Relaxed point defects in Li2Ag8Mg5Pb5S20 (I-4)

Each is one defect in a periodic cell, named by the atoms that it adds and removes. Nearby atoms may have rearranged, and its site needn't be the most stable one. Unless it was free, the lattice is the bulk crystal's, which may come from another functional.

One Ag vacancy (Ag15Li4Mg10Pb10S40), relaxed in r2SCAN+rVV10:
79
Lattice="0 0 11.0017 11.9209 0 0 0 11.9209 0" pbc="T T T"
S 6.045 0.174 0.05
Mg 3.583 1.11 0
S 9.497 1.254 0.004
Ag 7.182 2.424 0.018
S 8.315 4.743 0.034
Mg 5.931 6.002 0.003
S 3.488 6.962 0.025
S 10.687 9.487 0.002
Mg 8.314 10.73 0.001
Li 0.047 11.858 0.028
S 3.542 1.218 2.558
S 10.779 3.566 2.599
S 1.151 8.358 2.592
Pb 2.423 10.732 2.633
S 8.37 10.713 2.556
Pb 9.526 1.177 2.74
Ag 1.197 2.393 2.737
S 5.952 5.966 2.673
Pb 7.116 8.375 2.698
Ag 10.722 9.528 2.732
Pb 4.785 3.557 2.762
Ag 8.354 4.773 2.785
Pb 11.914 5.968 2.761
Ag 3.564 7.164 2.773
Li 5.946 11.894 2.75
S 11.92 0.001 2.858
S 2.399 4.82 2.925
S 9.521 7.112 2.932
S 7.184 2.432 2.961
S 4.736 9.493 2.954
S 5.954 0.005 5.471
S 9.529 1.129 5.526
Ag 3.571 1.178 5.476
S 1.143 2.38 5.476
Mg 7.121 2.377 5.5
S 4.718 3.517 5.487
Ag 10.733 3.572 5.523
S 8.391 4.731 5.506
Mg 2.392 4.806 5.504
S 0.002 5.972 5.548
Li 5.953 5.98 5.493
Mg 9.525 7.137 5.501
S 3.522 7.2 5.537
Ag 1.194 8.362 5.522
S 7.199 8.408 5.465
Mg 4.788 9.54 5.504
S 10.782 9.537 5.484
Ag 8.34 10.734 5.479
S 2.384 10.782 5.502
Mg 0.008 11.916 5.499
S 2.419 4.75 8.036
S 9.493 7.178 8.05
S 7.105 2.39 8.064
S 4.817 9.524 8.093
S 11.91 0.008 8.156
Ag 4.762 3.569 8.226
Pb 8.355 4.777 8.218
Li 0.007 5.962 8.24
Ag 7.147 8.36 8.225
Ag 9.522 1.198 8.266
Pb 1.18 2.409 8.259
S 5.96 5.968 8.337
Pb 3.564 7.157 8.294
Pb 10.739 9.523 8.283
Ag 2.397 10.723 8.272
Pb 5.948 11.908 8.322
S 3.561 1.149 8.409
S 10.707 3.551 8.436
S 1.21 8.378 8.439
S 8.349 10.771 8.412
S 1.257 2.506 10.995
S 4.872 3.564 10.967
Mg 10.759 3.575 11
Ag 2.371 4.748 10.987
S 11.815 5.996 10.954
Ag 9.532 7.118 10.979
S 7.267 8.241 10.976
Mg 1.214 8.388 10.997
S 2.3 10.771 10.987
